Relaxed point defects in HfTaN2 (Pbcm)

Each is one defect in a periodic cell, named by the atoms that it adds and removes. Nearby atoms may have rearranged, and its site needn't be the most stable one. Unless it was free, the lattice is the bulk crystal's, which may come from another functional.

One interstitial H atom (HHf8N16Ta8), relaxed in r2SCAN with the lattice free:
33
Lattice="0.0011 -5.2714 -5.5451 0.0011 -5.2714 5.5451 -6.1022 -5.2702 0" pbc="T T T"
Hf -5.347 -10.15 -4.132
Ta -3.794 -7.459 -4.132
N -5.312 -11.874 -2.751
N -3.786 -9.24 -2.736
N -2.352 -6.606 -2.748
N -0.834 -3.967 -2.735
Hf -5.339 -13.625 -1.389
Ta -3.811 -11.005 -1.366
Ta -2.324 -8.38 -1.361
Ta -3.812 -5.733 -1.353
Hf -0.8 -5.718 -1.366
Hf -5.34 -8.354 -1.331
N -5.306 -11.868 0.01
N -2.351 -11.877 0.028
N -3.79 -9.239 0.033
N -0.833 -9.238 0.015
N -5.313 -6.603 0.032
N -2.343 -6.602 0.022
N -3.787 -3.968 0.017
N -0.829 -3.972 0.035
H -5.321 -13.602 1.413
Hf -5.342 -10.137 1.413
Ta -2.327 -10.111 1.413
Ta -3.804 -7.465 1.413
Hf -0.826 -7.472 1.413
Ta -2.322 -4.83 1.413
Hf -0.807 -2.214 1.413
N -5.306 -11.868 2.815
N -3.79 -9.239 2.792
N -2.343 -6.602 2.804
N -0.829 -3.972 2.791
Ta -2.324 -8.38 4.186
Hf -0.8 -5.718 4.192

One interstitial F atom (FHf16N32Ta16), relaxed in r2SCAN with the lattice free:
65
Lattice="6.1324 5.2903 5.5379 -6.1324 -5.2903 5.5379 6.1366 -5.2952 5.5379" pbc="T T T"
Hf 0.779 0.433 1.36
N 0.804 -1.331 2.732
N 2.332 1.315 2.737
Ta -2.329 -3.109 4.117
Hf 0.781 -3.086 4.116
Ta 2.32 -0.474 4.107
Ta 3.804 2.181 4.141
Ta 3.814 -3.106 4.156
N -3.8 -3.975 5.52
N -0.812 -4.016 5.497
N 2.329 -3.982 5.514
N 5.312 -3.984 5.53
N 0.875 -1.351 5.471
N 3.789 -1.333 5.515
N 2.358 1.32 5.493
N 5.315 1.306 5.512
Ta -2.344 -4.882 6.898
Hf 0.798 -4.895 6.898
Ta 3.797 -4.84 6.898
Hf -0.791 -2.405 6.898
Ta 2.311 -2.207 6.898
Hf 5.342 -2.224 6.898
Ta 3.848 0.431 6.898
Hf 6.884 0.415 6.898
Hf 0.961 0.482 6.898
Hf 5.345 3.066 6.898
N -2.337 -6.63 8.283
N 0.804 -6.638 8.286
N 3.793 -6.623 8.27
N -0.812 -4.016 8.298
N 2.329 -3.982 8.281
N 5.312 -3.984 8.265
N 0.875 -1.351 8.325
N 3.789 -1.333 8.28
N 6.943 -1.338 8.28
N 2.358 1.32 8.303
N 5.315 1.306 8.283
N 8.441 1.317 8.292
Ta 2.311 -5.775 9.646
Hf 5.34 -5.736 9.649
Ta 3.814 -3.106 9.64
Hf 6.911 -3.091 9.647
Hf 0.778 -8.382 9.686
Hf -0.792 -5.743 9.669
Hf 0.781 -3.086 9.679
Ta 2.32 -0.474 9.689
Hf 5.341 -0.452 9.665
Ta 8.444 -0.485 9.687
N 3.738 -6.657 11.005
N 2.308 -3.973 11.041
N 5.289 -3.92 10.992
N 3.796 -1.34 11.05
N 6.936 -1.348 11.048
N 0.811 -6.628 11.053
N 0.804 -1.331 11.063
N 9.925 -1.333 11.064
Ta 2.323 -7.492 12.436
F 5.346 -5.732 12.436
Ta 3.658 -4.744 12.436
Ta 2.3 -2.18 12.436
Hf 5.347 -2.249 12.436
Ta 8.459 -2.186 12.436
N 3.738 -6.657 13.866
N 5.289 -3.92 13.879
Hf 5.34 -5.736 15.222

One interstitial Cl atom (ClHf16N32Ta16), relaxed in r2SCAN with the lattice free:
65
Lattice="-6.149 -5.3616 -5.5675 6.1388 -5.3714 -5.5468 -6.1304 -5.3581 5.5436" pbc="T T T"
N -2.316 -12.052 -8.371
N -0.974 -9.262 -8.431
Hf -0.748 -11.147 -7.051
Ta -3.783 -11.152 -7.021
Ta -2.321 -8.451 -6.988
Hf 0.71 -8.393 -6.919
N -5.362 -11.97 -5.645
N -2.226 -11.984 -5.64
N -0.781 -9.366 -5.583
N -3.758 -9.343 -5.614
N -5.284 -6.678 -5.586
N -2.292 -6.722 -5.614
N 0.86 -6.65 -5.553
N 3.833 -6.648 -5.553
Ta -3.779 -12.573 -4.451
Ta -2.188 -5.058 -4.286
Hf -6.915 -12.922 -4.215
Hf -5.334 -10.221 -4.21
Ta -2.259 -10.182 -4.203
Hf -6.91 -7.598 -4.193
Ta -3.78 -7.598 -4.232
Hf -0.709 -7.6 -4.174
Ta 2.369 -7.574 -4.18
Hf -5.343 -4.967 -4.178
Hf 0.82 -4.918 -4.182
Ta 3.851 -4.878 -4.199
Cl -3.52 -3.562 -3.045
N -5.285 -7.009 -2.909
N -8.461 -12.029 -2.845
N -5.296 -12.023 -2.845
N -2.269 -11.974 -2.841
N -6.933 -9.375 -2.816
N -3.751 -9.396 -2.822
N -0.747 -9.375 -2.798
N -2.281 -6.76 -2.804
N 0.861 -6.682 -2.799
N -0.771 -3.995 -2.795
N 2.364 -3.988 -2.812
N -5.116 -4.899 -2.017
Ta -9.917 -11.156 -1.45
Ta -3.778 -11.167 -1.433
Hf -0.727 -11.154 -1.431
Hf -6.901 -11.137 -1.45
Ta -2.263 -8.581 -1.418
Ta -8.438 -8.51 -1.426
Hf -5.324 -8.546 -1.403
Hf 0.83 -8.474 -1.416
Ta -3.766 -6.116 -1.409
Hf -0.756 -5.782 -1.432
Hf 0.825 -3.09 -1.414
Ta -2.175 -3.044 -1.249
N -9.907 -9.435 -0.1
N -6.916 -9.364 -0.034
N -3.75 -9.399 -0.027
N -0.739 -9.373 -0.018
N -5.315 -6.728 -0.016
N -2.272 -6.704 -0.01
N -0.752 -4.012 -0.013
N -3.748 -3.932 0.039
Hf -6.865 -7.582 1.359
Ta -3.782 -7.561 1.355
Hf -5.291 -4.895 1.357
Ta -2.301 -4.849 1.372
N -5.287 -6.679 2.736
N -3.759 -4 2.765

One interstitial B atom (BHf16N32Ta16), relaxed in r2SCAN with the lattice free:
65
Lattice="-6.0971 -5.2736 -5.4846 6.1664 -5.316 -5.5206 -6.1297 -5.3205 5.5656" pbc="T T T"
N -2.246 -11.89 -8.224
N -0.716 -9.263 -8.235
Ta -3.711 -11.016 -6.853
Ta -2.205 -8.451 -6.858
Hf 0.884 -8.373 -6.886
Hf -0.688 -11.042 -6.827
N -5.262 -11.851 -5.463
N -2.245 -11.914 -5.461
N -3.703 -9.286 -5.458
N -0.711 -9.283 -5.473
N -2.214 -6.673 -5.483
N 0.898 -6.606 -5.518
N 3.885 -6.609 -5.51
N -5.241 -6.84 -5.37
Hf -6.839 -12.789 -4.076
Ta -3.726 -12.773 -4.107
Hf -5.263 -10.155 -4.077
Ta -2.225 -10.142 -4.08
Hf -6.857 -7.505 -4.058
Ta -3.731 -7.513 -4.068
Hf -0.695 -7.52 -4.123
Ta 2.406 -7.491 -4.134
Hf -5.333 -4.867 -4.061
Ta -2.255 -4.852 -4.141
Hf 0.852 -4.84 -4.139
Ta 3.849 -4.841 -4.113
N 0.867 -6.554 -2.794
N -8.331 -11.94 -2.713
N -5.233 -11.926 -2.707
N -2.216 -11.921 -2.686
N -6.862 -9.281 -2.695
N -3.708 -9.281 -2.703
N -0.738 -9.279 -2.71
N -5.261 -6.627 -2.688
N -2.281 -6.622 -2.725
N -3.733 -3.954 -2.706
N 2.392 -3.98 -2.749
N -0.763 -3.932 -2.739
Hf 0.767 -8.216 -1.4
Ta -3.754 -5.726 -1.352
Hf -0.767 -5.688 -1.365
Ta -2.269 -3.071 -1.351
Hf 0.841 -3.11 -1.37
Ta -9.745 -11.249 -1.297
Ta -3.707 -11.064 -1.335
Hf -6.797 -11.047 -1.323
Ta -8.386 -8.371 -1.298
Hf -5.283 -8.383 -1.322
Ta -2.284 -8.37 -1.33
Hf -0.639 -10.993 -1.243
N -11.084 -9.983 -0.605
B -9.94 -9.303 0.023
N -2.302 -6.606 0.04
N -3.739 -3.96 0.017
N -0.766 -3.972 0.035
N -6.866 -9.275 0.055
N -3.746 -9.268 0.057
N -0.951 -9.208 0.105
N -5.264 -6.618 0.056
Ta -3.768 -7.483 1.437
Hf -5.281 -4.855 1.425
Ta -2.282 -4.819 1.407
Hf -6.864 -7.517 1.45
N -3.734 -3.921 2.739
N -5.278 -6.628 2.83

One interstitial S atom (Hf16N32STa16), relaxed in r2SCAN with the lattice free:
65
Lattice="-6.1175 5.3228 5.5274 -6.1453 -5.3813 5.5529 6.1485 -5.3492 5.5873" pbc="T T T"
N -2.304 -1.322 2.723
N 0.857 -1.405 2.805
Ta -2.183 -3.015 4.023
Ta -3.776 -0.475 4.117
Hf 0.82 -3.137 4.183
Hf -0.706 -0.463 4.174
S -3.495 -4.349 5.361
N -5.278 -1.092 5.434
N -2.279 -1.34 5.544
N -3.751 1.313 5.529
N -5.292 3.912 5.498
N -0.747 -4.052 5.574
N 2.358 -4.06 5.56
N 0.862 -1.385 5.563
N -5.156 -3.193 6.363
Ta 3.826 -4.955 6.946
Hf -6.912 -2.304 6.875
Hf -0.752 -2.277 6.933
Ta 2.367 -2.256 6.935
Ta -3.757 -2.001 6.936
Hf -5.327 0.441 6.942
Ta -2.263 0.491 6.933
Hf -6.901 3.04 6.877
Ta -3.768 3.063 6.916
Hf -5.431 -5.082 6.958
Hf 0.825 -4.961 6.959
Ta -2.213 -5.007 7.14
N 0.865 -6.745 8.348
N -6.933 -4.087 8.323
N 2.392 -4.067 8.33
N -8.399 -1.445 8.292
N -5.314 -1.362 8.339
N -2.277 -1.376 8.344
N 0.793 -1.44 8.3
N -6.903 1.276 8.307
N -3.749 1.307 8.319
N -2.317 -6.793 8.364
N -3.754 -4.122 8.405
N -0.743 -4.046 8.353
Ta -9.947 -0.808 9.515
Ta -2.307 -8.555 9.72
Ta -3.772 -5.861 9.737
Hf -0.752 -5.834 9.735
Ta -8.409 -3.255 9.71
Hf -5.296 -3.183 9.711
Ta -2.294 -3.219 9.728
Hf 0.821 -3.204 9.717
Hf -6.868 -0.505 9.724
Ta -3.786 -0.521 9.709
Hf -0.769 -0.515 9.702
Hf 0.793 -8.477 9.777
N -0.986 -9.525 11.053
N -2.309 -6.75 11.117
N -6.895 -4.081 11.108
N -3.754 -4.084 11.118
N -0.785 -4.071 11.108
N -8.415 -1.484 11.08
N -5.295 -1.401 11.094
N -2.311 -1.412 11.076
Hf -5.313 -4.982 12.488
Ta -2.285 -4.94 12.507
Hf -6.863 -2.313 12.478
Ta -3.767 -2.301 12.467
N -3.763 -4.033 13.814
N -6.886 -4.087 13.886
